Relaxed surfaces of Cr (Im-3m)

Miller indices refer to the conventional cell with roughly a = 3.0 Å. A slab's termination, or an adsorbate's site, needn't be the most stable one. Unless it was free, the lattice is the bulk crystal's, which may come from another functional.

A (110) slab with CH3 added as an adsorbate (CCr40H3, net moment 0.1 μB), relaxed in RPBE with the first 24 atoms held:
44
Lattice="5.8119 4.1096 0 -5.8119 4.1096 0 0 0 22.4992" pbc="T T F"
Cr 0 0 5.914
Cr -1.453 2.055 5.914
Cr 1.453 2.055 5.914
Cr -2.906 4.11 5.914
Cr 0 4.11 5.914
Cr 2.906 4.11 5.914
Cr -1.453 6.164 5.914
Cr 1.453 6.164 5.914
Cr -2.906 2.055 7.942
Cr 0 2.055 7.942
Cr 2.906 2.055 7.942
Cr -4.359 4.11 7.942
Cr -1.453 4.11 7.942
Cr 1.453 4.11 7.942
Cr 4.359 4.11 7.942
Cr 0 6.164 7.942
Cr 0 0 10
Cr -1.453 2.055 10
Cr 1.453 2.055 10
Cr -2.906 4.11 10
Cr 0 4.11 10
Cr 2.906 4.11 10
Cr -1.453 6.164 10
Cr 1.453 6.164 10
Cr -0.005 2.047 12.06
Cr -2.908 2.062 12.065
Cr -4.359 4.101 12.061
Cr -1.45 4.112 12.052
Cr 1.453 4.12 12.052
Cr 4.356 4.112 12.052
Cr -2.901 6.157 12.06
Cr 0.002 6.171 12.065
Cr -1.44 2.035 14.073
Cr 1.453 2.103 14.062
Cr -5.769 4.116 14.127
Cr -2.949 4.116 14.127
Cr -0.007 4.124 14.063
Cr 2.913 4.124 14.063
Cr -1.466 6.145 14.073
Cr 1.453 6.147 14.112
C -4.359 3.425 15.804
H -5.244 3.977 16.215
H -3.475 3.978 16.216
H 1.453 6.549 16.323
